Relaxed point defects in Nd3InSe6 (P21212)

Each is one defect in a periodic cell, named by the atoms that it adds and removes. Nearby atoms may have rearranged, and its site needn't be the most stable one. Unless it was free, the lattice is the bulk crystal's, which may come from another functional.

One interstitial Se atom (In12Nd36Se73, charge -1, atomic moments summing to 0.7 μB), relaxed in r2SCAN:
121
Lattice="0 0 12.4576 14.3919 0 0 0 17.6411 0" pbc="T T T"
In 7.14 8.791 0.415
Nd 3.53 6.565 0.915
Nd 11.629 6.328 1.015
Se 0.301 6.925 0.994
Se 8.766 6.898 1.046
Se 14.112 10.609 1.011
Nd 10.828 10.714 0.992
Nd 2.761 11.31 1.014
Nd 13.884 13.699 1.021
Se 4.495 0.276 1.058
Se 12.798 1.444 1.086
Se 2.904 3.734 1.098
Nd 0.161 3.783 1.053
Se 9.8 3.843 1.067
Se 5.868 4.308 1.052
Se 5.679 10.799 1.053
Se 8.864 13.307 1.053
Se 4.637 13.791 1.075
Se 1.481 16.039 1.091
Se 9.88 17.291 1.068
In 7.185 17.608 1.061
Se 5.74 7.23 3.003
Nd 4.498 2.511 3.134
Nd 7.785 4.911 3.147
Se 11.689 8.517 3.087
In 0.036 8.784 3.074
Se 2.733 9.135 3.08
Se 8.675 10.423 3.065
Se 11.839 12.649 3.073
Nd 6.679 12.758 3.137
Se 1.667 13.144 3.084
Nd 9.959 15.1 3.139
Se 12.877 15.67 3.128
Se 7.517 1.786 3.151
Se 1.436 1.902 3.19
Nd 10.709 1.9 3.173
Se 12.638 4.497 3.16
Nd 3.644 15.737 3.159
Se 6.904 15.811 3.154
Se 2.474 5.098 3.43
In 14.356 17.619 3.928
In 7.179 8.811 4.525
Nd 10.837 10.744 5.146
Se 4.468 0.318 5.229
Se 9.744 3.838 5.242
Nd 0.483 3.919 5.227
Se 5.584 4.336 5.206
Nd 11.63 6.328 5.189
Se 8.754 6.895 5.203
Se 0.259 7.038 5.187
Nd 3.622 7.023 5.179
Se 14.094 10.648 5.152
Se 5.667 10.788 5.194
Nd 2.749 11.359 5.151
Se 8.866 13.32 5.211
Nd 13.878 13.694 5.18
Se 4.641 13.806 5.226
Se 9.913 17.295 5.22
In 7.189 17.632 5.221
Se 12.841 1.604 5.302
Se 1.497 15.993 5.281
Se 2.578 5.019 7.193
Se 5.811 7.281 7.164
Se 11.637 8.553 7.237
In 14.357 8.866 7.232
Se 2.713 9.188 7.22
Se 8.669 10.451 7.209
Se 11.837 12.668 7.24
Se 7.492 1.796 7.285
Nd 10.701 1.893 7.32
Se 1.525 1.955 7.261
Nd 4.448 2.578 7.286
Se 12.689 4.522 7.253
Nd 7.74 4.891 7.271
Nd 6.671 12.758 7.288
Se 1.673 13.137 7.26
Nd 9.959 15.108 7.293
Nd 3.658 15.737 7.328
Se 12.882 15.679 7.262
Se 6.905 15.812 7.295
In 14.384 0.012 7.975
In 7.242 8.856 8.738
Nd 3.622 7.033 9.201
Nd 0.503 3.965 9.266
Se 5.629 4.33 9.318
Nd 11.637 6.329 9.305
Se 8.756 6.879 9.333
Se 0.245 7.053 9.269
Se 14.094 10.651 9.326
Nd 10.831 10.75 9.307
Nd 2.741 11.346 9.334
Nd 13.878 13.699 9.327
Se 4.47 0.331 9.371
Se 12.874 1.61 9.394
Se 9.757 3.844 9.353
Se 5.66 10.786 9.355
Se 8.864 13.318 9.363
Se 4.637 13.798 9.378
Se 1.479 16.034 9.422
Se 9.917 17.297 9.368
In 7.188 17.637 9.359
Se 2.609 5.059 10.927
Se 1.469 1.97 11.315
Se 5.745 7.205 11.339
Se 7.514 1.788 11.43
Nd 4.498 2.567 11.435
Se 12.659 4.508 11.356
Nd 7.795 4.905 11.413
Se 11.681 8.521 11.393
In 0.025 8.798 11.39
Se 2.732 9.118 11.386
Se 8.651 10.394 11.358
Se 11.834 12.653 11.402
Nd 6.677 12.751 11.442
Se 1.668 13.134 11.413
Nd 9.951 15.101 11.446
Se 12.871 15.663 11.407
Se 6.905 15.809 11.428
Nd 10.706 1.893 11.453
Nd 3.658 15.727 11.477
In 0.037 17.623 12.025

One interstitial Nd atom (In12Nd37Se72, charge +3), relaxed in r2SCAN:
121
Lattice="0 0 12.4576 14.3919 0 0 0 17.6411 0" pbc="T T T"
Nd 11.27 4.421 0.919
Se 4.369 0.29 1.041
Se 12.657 1.831 0.97
Se 9.049 2.937 1.046
Nd 0.749 4.095 1.012
Se 5.576 4.271 1.036
Se 9.275 6.557 1.023
Nd 3.877 6.926 1.017
Se 0.93 7.137 1.023
Nd 12.637 7.464 1.03
In 7.407 8.675 0.988
Se 13.996 10.462 1.022
Se 5.644 10.69 1.029
Nd 10.72 10.855 1.02
Nd 2.773 11.36 1.021
Se 8.764 13.204 1.039
Se 4.582 13.759 1.045
Nd 13.818 13.794 1.022
Se 9.756 17.054 1.047
In 7.031 17.467 1.046
Se 1.339 16.163 1.068
Se 12.998 4.975 2.995
Se 1.472 2.05 3.053
Nd 4.418 2.493 3.139
Nd 7.755 4.76 3.149
Se 2.695 5.032 3.136
Se 6.018 7.284 3.062
Se 8.585 10.227 3.082
Nd 6.58 12.642 3.1
Se 11.821 12.67 3.095
Se 1.575 13.163 3.063
Nd 9.859 14.965 3.143
Nd 3.555 15.69 3.128
Se 6.801 15.702 3.136
Se 12.738 15.776 3.06
Nd 10.571 1.426 3.196
Se 7.349 1.619 3.243
Se 2.901 9.233 3.151
Se 11.703 8.727 3.309
In 0.252 9 3.313
In 14.381 0.035 3.666
Se 12.88 1.668 5.134
Se 9.849 3.705 5.079
Se 4.355 0.294 5.227
Nd 0.578 4.001 5.168
Se 5.583 4.327 5.191
Nd 11.669 6.356 5.179
Se 8.803 6.715 5.203
Nd 3.693 6.97 5.191
Se 0.395 7.084 5.209
In 7.282 8.793 5.174
Se 5.621 10.766 5.194
Nd 10.788 10.795 5.21
Se 14.131 10.763 5.247
Nd 2.743 11.441 5.204
Se 8.768 13.187 5.19
Se 4.585 13.806 5.199
Nd 13.829 13.815 5.155
Se 1.39 16.108 5.226
In 7.057 17.518 5.243
Se 9.823 17.148 5.259
Se 1.508 2.03 7.224
Se 12.756 4.545 7.24
Se 2.63 5.032 7.228
Se 5.884 7.274 7.244
Se 11.713 8.552 7.24
In 0.074 8.896 7.234
Se 2.796 9.211 7.238
Se 8.583 10.28 7.242
Se 11.839 12.681 7.246
Se 12.781 15.732 7.239
Se 7.498 1.747 7.274
Nd 10.747 1.845 7.277
Nd 4.459 2.516 7.264
Nd 7.783 4.795 7.261
Nd 6.585 12.674 7.263
Se 1.602 13.272 7.259
Nd 9.895 14.968 7.26
Nd 3.553 15.722 7.298
Se 6.806 15.731 7.265
In 14.306 0.09 7.784
Se 0.42 7.101 9.246
In 7.28 8.785 9.235
Se 14.126 10.761 9.241
Se 4.343 0.296 9.317
Nd 0.603 4.018 9.276
Se 5.583 4.325 9.328
Nd 11.686 6.367 9.293
Se 8.81 6.711 9.316
Nd 3.69 6.973 9.291
Se 5.62 10.761 9.321
Nd 10.792 10.787 9.28
Nd 2.74 11.433 9.301
Se 8.768 13.184 9.33
Se 4.583 13.801 9.349
Nd 13.82 13.814 9.338
Se 9.812 17.126 9.259
In 7.04 17.511 9.287
Se 12.896 1.639 9.437
Se 9.885 3.706 9.514
Se 1.331 16.172 9.457
Se 11.714 8.719 11.19
In 0.237 8.997 11.173
Nd 10.517 1.367 11.335
Se 7.348 1.613 11.291
Se 2.706 5.039 11.343
Se 2.89 9.224 11.344
Se 1.494 2.095 11.417
Nd 4.435 2.495 11.398
Nd 7.739 4.764 11.378
Se 13.11 5.032 11.431
Se 6.012 7.287 11.427
Se 8.592 10.223 11.41
Nd 6.581 12.634 11.427
Se 11.819 12.668 11.396
Se 1.573 13.16 11.43
Nd 9.835 14.95 11.401
Se 6.797 15.7 11.403
Se 12.703 15.755 11.446
Nd 3.565 15.677 11.461
In 0.032 0.013 11.696

One interstitial In atom (In13Nd36Se72, charge +3), relaxed in r2SCAN:
121
Lattice="0 0 12.4576 14.3919 0 0 0 17.6411 0" pbc="T T T"
Se 4.392 0.319 1.04
Se 12.777 1.368 1.045
Se 9.413 3.224 1.041
In 11.847 3.72 1.01
Nd 0.845 4.145 1.029
Se 5.62 4.321 1.035
Se 9.098 6.618 1.035
Nd 3.789 7.037 1.022
Nd 12.164 7.067 1.023
Se 0.65 7.199 1.021
In 7.405 8.694 0.956
Se 5.64 10.689 1.034
Se 14.081 10.669 1.023
Nd 10.742 10.848 1.018
Nd 2.749 11.385 1.025
Se 8.763 13.214 1.038
Se 4.595 13.779 1.046
Nd 13.833 13.787 1.019
Se 9.755 17.079 1.044
In 7.052 17.504 1.038
Se 1.362 16.173 1.056
Se 12.966 4.906 2.984
Se 1.525 2.071 3.072
Nd 4.468 2.536 3.124
Se 2.701 5.078 3.117
Se 5.945 7.314 3.091
Se 2.827 9.216 3.142
Se 8.573 10.264 3.095
Nd 6.574 12.656 3.104
Se 11.814 12.664 3.105
Se 1.599 13.201 3.089
Nd 9.867 14.965 3.135
Nd 3.569 15.71 3.126
Se 6.811 15.742 3.136
Se 12.757 15.745 3.078
Nd 10.562 1.432 3.235
Se 7.419 1.7 3.16
Nd 7.775 4.845 3.15
Se 11.7 8.705 3.236
In 0.137 8.987 3.189
In 0.032 0.02 3.583
Se 9.844 3.73 5.1
In 7.247 8.819 5.118
Se 4.389 0.332 5.202
Se 12.919 1.618 5.152
Nd 0.595 3.985 5.192
Se 5.586 4.343 5.196
Nd 11.645 6.341 5.205
Se 8.792 6.76 5.22
Se 0.308 7.045 5.16
Nd 3.69 6.992 5.193
Se 14.104 10.713 5.232
Se 5.584 10.781 5.202
Nd 10.766 10.785 5.2
Nd 2.71 11.424 5.198
Se 8.758 13.206 5.189
Se 4.583 13.816 5.198
Nd 13.826 13.788 5.162
Se 1.392 16.13 5.245
In 7.079 17.561 5.217
Se 9.824 17.16 5.265
Se 1.538 2.033 7.243
Se 2.621 5.04 7.245
Se 11.672 8.533 7.249
Se 8.557 10.29 7.241
Se 12.768 15.697 7.244
Se 7.506 1.766 7.269
Nd 10.762 1.877 7.281
Nd 4.478 2.541 7.269
Se 12.756 4.519 7.252
Nd 7.776 4.819 7.266
Se 5.865 7.29 7.251
In 0.021 8.832 7.252
Se 2.731 9.163 7.251
Nd 6.576 12.693 7.265
Se 11.825 12.657 7.252
Se 1.599 13.261 7.26
Nd 9.883 14.962 7.265
Nd 3.602 15.738 7.281
Se 6.817 15.764 7.267
In 14.305 0.075 7.631
In 7.231 8.805 9.227
Se 4.383 0.327 9.339
Nd 0.602 3.989 9.294
Se 5.592 4.339 9.334
Nd 11.649 6.342 9.295
Se 8.795 6.757 9.313
Se 0.31 7.045 9.339
Nd 3.687 6.988 9.308
Se 14.1 10.712 9.273
Se 5.585 10.781 9.322
Nd 10.762 10.776 9.295
Nd 2.71 11.42 9.311
Se 8.759 13.205 9.337
Se 4.581 13.811 9.341
Nd 13.811 13.78 9.339
Se 9.82 17.152 9.267
In 7.073 17.561 9.314
Se 12.937 1.592 9.423
Se 1.355 16.164 9.383
Se 9.854 3.723 9.451
Nd 10.558 1.399 11.315
Se 11.699 8.703 11.269
In 0.135 8.987 11.315
Se 7.423 1.696 11.37
Se 1.535 2.104 11.434
Nd 4.477 2.537 11.412
Nd 7.779 4.844 11.385
Se 2.699 5.078 11.384
Se 5.944 7.311 11.406
Se 2.826 9.213 11.359
Se 8.576 10.262 11.394
Nd 6.577 12.646 11.428
Se 11.808 12.662 11.392
Se 1.599 13.194 11.408
Nd 9.854 14.96 11.408
Se 6.81 15.735 11.398
Se 12.734 15.741 11.422
Se 12.981 4.909 11.51
Nd 3.598 15.686 11.452
In 0.184 17.555 11.497

One interstitial In atom (In13Nd36Se72, charge +1), loosely relaxed in r2SCAN:
121
Lattice="0 0 12.4576 14.3919 0 0 0 17.6411 0" pbc="T T T"
In 7.172 8.785 0.289
Nd 0.261 3.907 1.028
In 3.315 3.874 1.018
Nd 11.57 6.336 1.021
Se 0.172 7.098 1.031
Nd 3.436 7.364 1.022
Se 14.061 10.702 1.025
Nd 10.815 10.769 0.995
Nd 2.727 11.445 1.031
Nd 13.85 13.774 1.028
Se 4.531 0.137 1.078
Se 12.959 1.478 1.074
Se 9.78 3.81 1.078
Se 5.906 4.069 1.074
Se 8.685 6.848 1.066
Se 5.622 10.709 1.052
Se 8.842 13.298 1.061
Se 4.656 13.783 1.076
Se 1.44 16.138 1.089
Se 9.972 17.278 1.07
In 7.28 17.498 1.073
Se 2.42 5.301 3.042
Se 5.646 7.146 3.046
Se 8.655 10.408 3.039
Se 12.668 4.517 3.133
Se 11.597 8.517 3.114
In 14.3 8.885 3.109
Se 2.655 9.271 3.143
Nd 6.671 12.697 3.141
Se 11.835 12.674 3.095
Se 1.64 13.201 3.118
Nd 9.962 15.082 3.149
Se 12.866 15.699 3.117
Se 7.615 1.712 3.175
Nd 10.804 1.887 3.159
Se 1.59 2.052 3.157
Nd 4.671 2.238 3.2
Nd 7.774 4.861 3.194
Nd 3.608 15.67 3.166
Se 6.93 15.757 3.171
In 0.048 0.045 3.613
In 7.156 8.778 4.414
Nd 10.816 10.754 5.147
Nd 0.512 3.967 5.192
Se 5.512 4.251 5.19
Nd 11.594 6.314 5.196
Se 8.676 6.861 5.237
Se 0.267 7.047 5.178
Nd 3.539 7.01 5.193
Se 5.648 10.721 5.2
Se 14.076 10.671 5.19
Nd 2.749 11.412 5.195
Se 8.85 13.281 5.209
Nd 13.848 13.747 5.176
Se 4.653 13.779 5.231
Se 9.979 17.283 5.231
Se 4.505 0.199 5.276
Se 12.961 1.584 5.256
Se 9.754 3.817 5.251
Se 1.44 16.1 5.265
In 7.267 17.559 5.258
Se 5.694 7.171 7.224
Se 8.673 10.409 7.203
Se 11.835 12.661 7.246
Se 7.495 1.765 7.304
Nd 10.776 1.88 7.305
Se 1.541 2.026 7.257
Nd 4.436 2.515 7.296
Se 12.723 4.51 7.262
Nd 7.69 4.842 7.299
Se 2.559 5.035 7.251
Se 11.639 8.517 7.25
In 14.361 8.849 7.259
Se 2.703 9.192 7.251
Nd 6.677 12.692 7.29
Se 1.63 13.183 7.26
Nd 9.96 15.072 7.288
Nd 3.612 15.668 7.313
Se 6.93 15.747 7.294
Se 12.856 15.669 7.256
In 0.014 0.018 7.723
In 7.189 8.809 8.613
Se 4.506 0.191 9.313
Nd 0.517 3.969 9.32
Nd 11.598 6.313 9.308
Se 0.272 7.046 9.333
Nd 3.546 7.008 9.293
Se 14.075 10.675 9.326
Nd 10.823 10.755 9.301
Nd 2.744 11.411 9.313
Nd 13.845 13.746 9.333
In 7.271 17.549 9.331
Se 12.968 1.579 9.387
Se 9.754 3.815 9.357
Se 5.506 4.246 9.412
Se 8.679 6.845 9.35
Se 5.644 10.727 9.363
Se 8.847 13.285 9.361
Se 4.655 13.778 9.377
Se 1.429 16.113 9.411
Se 9.981 17.279 9.356
Se 1.606 2.061 11.34
Se 7.634 1.715 11.42
Nd 4.715 2.193 11.391
Se 12.671 4.519 11.382
Nd 7.771 4.864 11.413
Se 5.636 7.135 11.429
Se 11.598 8.52 11.387
In 14.301 8.882 11.405
Se 2.654 9.273 11.37
Se 8.652 10.409 11.351
Nd 6.671 12.699 11.445
Se 11.837 12.671 11.397
Se 1.639 13.192 11.404
Nd 9.956 15.079 11.438
Se 12.857 15.691 11.406
Se 6.925 15.756 11.422
Nd 10.803 1.884 11.453
Se 2.401 5.317 11.471
Nd 3.615 15.661 11.467
In 0.092 0.025 11.771

One interstitial In atom (In13Nd36Se72, charge +2, atomic moments summing to 0.6 μB), relaxed in r2SCAN:
121
Lattice="0 0 12.4576 14.3919 0 0 0 17.6411 0" pbc="T T T"
In 7.159 8.791 0.286
In 3.285 3.906 0.987
Nd 0.186 3.986 1.042
Nd 11.527 6.364 1.023
Se 0.132 7.13 1.037
Nd 3.426 7.408 1.025
Se 14.054 10.713 1.028
Nd 10.811 10.777 0.995
Nd 2.721 11.457 1.031
Nd 13.847 13.785 1.029
Se 4.527 0.136 1.079
Se 12.979 1.49 1.075
Se 9.748 3.805 1.077
Se 5.852 3.96 1.067
Se 8.642 6.834 1.068
Se 5.608 10.703 1.053
Se 8.838 13.299 1.058
Se 4.661 13.783 1.078
Se 1.442 16.152 1.096
Se 9.978 17.283 1.068
In 7.291 17.48 1.08
Se 2.363 5.315 3.001
Se 5.629 7.133 3.04
Se 8.649 10.399 3.033
Se 1.65 2.092 3.101
Se 12.642 4.531 3.142
Se 11.581 8.517 3.123
In 14.283 8.905 3.114
Se 2.642 9.281 3.145
Nd 6.672 12.685 3.141
Se 11.84 12.675 3.096
Se 1.638 13.203 3.121
Nd 9.967 15.08 3.149
Se 12.868 15.709 3.113
Se 7.646 1.714 3.18
Nd 10.815 1.884 3.159
Nd 4.731 2.165 3.249
Nd 7.762 4.855 3.203
Nd 3.611 15.649 3.171
Se 6.926 15.755 3.178
In 0.088 0.05 3.539
In 7.15 8.771 4.41
Nd 10.815 10.759 5.145
Se 13.004 1.578 5.226
Nd 0.515 3.974 5.194
Se 5.499 4.239 5.181
Nd 11.584 6.321 5.205
Se 8.664 6.85 5.235
Se 0.273 7.038 5.166
Nd 3.532 7.015 5.192
Se 5.643 10.71 5.198
Se 14.073 10.674 5.195
Nd 2.749 11.416 5.197
Se 8.847 13.276 5.207
Se 4.661 13.769 5.232
Nd 13.848 13.759 5.174
Se 9.995 17.291 5.238
Se 4.504 0.181 5.299
Se 9.753 3.813 5.258
Se 1.439 16.121 5.257
In 7.288 17.544 5.265
Se 5.685 7.164 7.228
Se 8.676 10.393 7.198
Se 11.845 12.659 7.245
Se 7.493 1.762 7.299
Nd 10.814 1.888 7.307
Se 1.543 2.039 7.266
Nd 4.429 2.513 7.3
Se 12.733 4.508 7.268
Nd 7.693 4.836 7.303
Se 2.559 5.045 7.256
Se 11.645 8.512 7.253
In 14.365 8.851 7.257
Se 2.701 9.188 7.253
Nd 6.682 12.674 7.29
Se 1.624 13.188 7.264
Nd 9.965 15.062 7.289
Nd 3.607 15.642 7.31
Se 6.937 15.735 7.289
Se 12.856 15.672 7.257
In 0.029 0.012 7.684
In 7.189 8.807 8.613
Se 4.504 0.164 9.286
Nd 0.526 3.984 9.333
Nd 11.591 6.32 9.31
Se 0.271 7.045 9.344
Nd 3.542 7.02 9.298
Se 14.072 10.675 9.321
Nd 10.821 10.761 9.299
Nd 2.742 11.414 9.317
Nd 13.844 13.758 9.34
Se 10.004 17.287 9.349
In 7.297 17.532 9.313
Se 13.029 1.572 9.418
Se 9.76 3.814 9.352
Se 5.491 4.231 9.428
Se 8.671 6.838 9.354
Se 5.638 10.715 9.365
Se 8.844 13.28 9.365
Se 4.658 13.77 9.376
Se 1.429 16.135 9.419
Nd 4.81 2.099 11.34
Se 8.648 10.403 11.348
Se 7.684 1.706 11.418
Se 1.681 2.111 11.442
Se 12.649 4.528 11.387
Nd 7.766 4.856 11.403
Se 5.622 7.114 11.446
Se 11.582 8.523 11.382
In 14.284 8.902 11.405
Se 2.641 9.281 11.371
Nd 6.671 12.691 11.445
Se 11.84 12.674 11.396
Se 1.636 13.198 11.405
Nd 9.963 15.078 11.435
Se 12.861 15.704 11.411
Se 6.924 15.766 11.418
Nd 10.822 1.883 11.452
Se 2.331 5.362 11.501
Nd 3.612 15.638 11.466
In 0.112 0.04 11.756

Se in place of one Nd atom (In12Nd35Se73, charge +1), loosely relaxed in r2SCAN:
120
Lattice="0 0 12.4576 14.3919 0 0 0 17.6411 0" pbc="T T T"
In 7.12 8.871 0.791
Se 2.028 11.952 0.834
In 7.247 0.03 1.04
Se 4.522 0.41 1.027
Nd 0.583 3.937 1.037
Se 5.57 4.382 1.042
Nd 11.67 6.283 1.029
Se 8.775 6.876 1.05
Se 0.319 7.007 1.028
Nd 3.601 7.005 1.004
Nd 10.632 10.699 1.018
Se 14.348 10.728 0.951
Se 5.515 10.828 1.043
Se 8.797 13.273 1.047
Se 4.565 13.892 1.027
Se 12.998 1.525 1.07
Se 9.789 3.825 1.062
Nd 13.839 13.785 1.059
Se 1.42 16.189 1.069
Se 9.944 17.301 1.055
Nd 3.844 15.874 3.044
In 14.253 0.069 3.122
Se 7.508 1.818 3.134
Se 1.597 1.968 3.133
Nd 4.495 2.593 3.129
Se 12.762 4.461 3.105
Nd 7.764 4.909 3.119
Se 2.591 4.998 3.091
Se 5.8 7.286 3.095
Se 11.785 8.557 3.053
Se 8.581 10.305 3.126
Se 11.788 12.588 3.075
Nd 6.596 12.689 3.089
Nd 9.892 15.059 3.127
Se 12.773 15.613 3.147
Se 6.923 15.831 3.112
Nd 10.766 1.895 3.158
In 0.134 8.693 3.185
Se 2.747 9.108 3.159
Se 1.618 13.747 3.413
Se 1.498 15.75 4.911
In 7.144 8.768 4.952
Se 14.111 10.634 5.139
In 7.195 -0.001 5.205
Se 4.445 0.325 5.207
Se 13.003 1.45 5.201
Se 9.8 3.81 5.202
Nd 0.538 3.874 5.185
Se 5.583 4.348 5.207
Nd 11.702 6.271 5.177
Se 8.814 6.827 5.194
Nd 3.58 6.92 5.154
Nd 10.756 10.664 5.17
Se 5.621 10.811 5.227
Nd 2.747 11.338 5.151
Se 8.826 13.269 5.194
Se 4.653 13.819 5.184
Se 9.91 17.297 5.205
Se 0.298 6.948 5.251
Nd 13.685 13.604 5.251
Se 1.57 1.881 7.248
Se 2.589 4.922 7.242
Se 5.811 7.287 7.219
Se 12.836 15.618 7.25
Se 7.511 1.805 7.273
Nd 10.775 1.888 7.265
Nd 4.49 2.528 7.275
Se 12.737 4.418 7.255
Nd 7.776 4.888 7.272
Se 11.699 8.497 7.254
In 0.02 8.853 7.258
Se 2.728 9.168 7.251
Se 8.59 10.31 7.254
Se 11.732 12.598 7.282
Nd 6.661 12.728 7.282
Se 1.618 13.103 7.284
Nd 9.879 15.086 7.282
Nd 3.642 15.636 7.28
Se 6.867 15.819 7.277
In 14.292 0.008 7.796
In 7.166 8.784 9.084
In 7.201 -0.001 9.347
Se 4.472 0.333 9.345
Nd 0.567 3.914 9.325
Se 5.587 4.353 9.33
Nd 11.696 6.264 9.335
Se 8.81 6.824 9.349
Nd 3.595 6.893 9.321
Se 0.284 6.951 9.268
Nd 10.764 10.663 9.349
Se 5.621 10.816 9.334
Nd 13.746 13.636 9.315
Se 12.961 1.551 9.434
Se 9.799 3.802 9.359
Se 14.097 10.628 9.364
Nd 2.741 11.29 9.417
Se 8.819 13.285 9.366
Se 4.6 13.817 9.378
Se 1.422 15.977 9.429
Se 9.925 17.302 9.352
In 0.117 8.72 11.338
Se 2.765 9.003 11.304
Se 1.647 13.447 11.342
Se 7.523 1.825 11.418
Se 1.588 1.993 11.396
Nd 4.496 2.595 11.408
Se 12.764 4.458 11.425
Nd 7.768 4.916 11.433
Se 2.597 4.996 11.412
Se 5.826 7.299 11.362
Se 8.577 10.318 11.368
Nd 9.901 15.071 11.432
Se 12.807 15.636 11.4
Se 6.904 15.846 11.433
Nd 10.717 1.885 11.454
Se 11.757 8.537 11.454
Se 11.786 12.609 11.45
Nd 6.588 12.71 11.465
Nd 3.724 15.856 11.451
In 0.022 17.624 11.719

Se in place of one Nd atom (In12Nd35Se73, charge -1), loosely relaxed in r2SCAN:
120
Lattice="0 0 12.4576 14.3919 0 0 0 17.6411 0" pbc="T T T"
Se 3.607 11.705 0.159
In 7.25 8.802 0.316
Nd 0.526 3.946 1.045
Nd 11.653 6.294 1.044
Se 0.271 6.993 1.039
Nd 10.86 10.711 1.013
Se 4.671 13.841 1.031
In 7.181 17.632 1.041
Se 4.455 0.311 1.061
Se 12.965 1.524 1.089
Se 9.761 3.815 1.078
Se 5.539 4.314 1.071
Se 8.724 6.831 1.061
Nd 3.524 6.979 1.06
Se 13.938 10.618 1.057
Se 8.827 13.301 1.058
Nd 13.947 13.639 1.07
Se 1.389 16.149 1.083
Se 9.906 17.311 1.057
Se 5.706 10.727 1.244
Se 8.609 10.375 3.028
Se 7.484 1.791 3.136
Se 1.537 2.009 3.129
Nd 4.445 2.525 3.141
Se 12.717 4.459 3.125
Se 2.566 4.98 3.11
Se 5.728 7.202 3.084
Se 11.651 8.468 3.141
In 0.042 8.863 3.094
Se 11.799 12.647 3.116
Se 1.64 13.224 3.14
Nd 9.922 15.095 3.123
Se 12.814 15.619 3.094
Se 6.823 15.803 3.093
Nd 10.759 1.889 3.155
Nd 7.718 4.869 3.15
Se 2.722 9.059 3.152
Nd 6.68 12.762 3.194
Nd 3.48 15.711 3.198
In 14.346 0.008 3.374
In 7.158 8.802 4.602
Nd 10.844 10.712 5.148
Nd 2.716 11.351 5.064
Se 4.445 0.314 5.223
Se 12.96 1.517 5.243
Se 9.76 3.812 5.229
Nd 0.516 3.951 5.201
Se 5.539 4.304 5.217
Nd 11.641 6.28 5.195
Se 8.719 6.84 5.224
Nd 3.517 6.95 5.16
Se 0.245 6.997 5.202
Se 14.078 10.626 5.203
Se 5.654 10.795 5.238
Se 8.846 13.304 5.211
Nd 13.897 13.711 5.175
Se 4.611 13.813 5.219
Se 9.887 17.303 5.203
In 7.16 17.634 5.203
Se 1.361 16.177 5.279
Se 5.725 7.218 7.215
Se 8.678 10.419 7.197
Se 7.487 1.799 7.293
Nd 10.765 1.89 7.308
Se 1.544 2.03 7.281
Nd 4.445 2.546 7.294
Se 12.719 4.459 7.285
Nd 7.72 4.868 7.297
Se 2.56 5.011 7.273
Se 11.673 8.487 7.272
In 0.025 8.82 7.28
Se 2.721 9.173 7.274
Se 11.817 12.638 7.25
Nd 6.653 12.757 7.299
Se 1.678 13.156 7.273
Nd 9.918 15.094 7.294
Se 12.811 15.632 7.268
Nd 3.579 15.722 7.296
Se 6.883 15.829 7.277
In 14.373 0.012 7.541
In 7.224 8.81 8.672
Nd 11.643 6.284 9.343
Nd 3.529 6.961 9.324
Nd 10.871 10.711 9.301
Se 5.681 10.76 9.329
Nd 13.869 13.695 9.324
Se 4.463 0.33 9.358
Se 12.974 1.518 9.399
Se 9.762 3.817 9.383
Nd 0.528 3.959 9.357
Se 5.536 4.331 9.371
Se 8.718 6.835 9.37
Se 0.285 7.031 9.382
Se 14.111 10.647 9.356
Nd 2.793 11.384 9.438
Se 8.834 13.304 9.361
Se 4.63 13.845 9.363
Se 1.384 16.135 9.368
Se 9.915 17.311 9.369
In 7.192 17.628 9.361
Se 8.668 10.431 11.334
Se 7.486 1.805 11.44
Se 1.546 2.006 11.428
Nd 4.447 2.548 11.447
Se 12.717 4.463 11.429
Se 2.567 5.01 11.427
Se 5.716 7.219 11.392
Se 11.644 8.465 11.397
Se 2.718 9.139 11.436
Se 11.826 12.63 11.398
Nd 6.595 12.701 11.434
Se 1.686 13.295 11.418
Nd 9.924 15.071 11.441
Se 12.832 15.594 11.441
Nd 3.567 15.824 11.407
Se 6.881 15.822 11.433
Nd 10.763 1.893 11.457
Nd 7.717 4.867 11.454
In 14.39 8.898 11.482
In 14.337 0.009 11.705
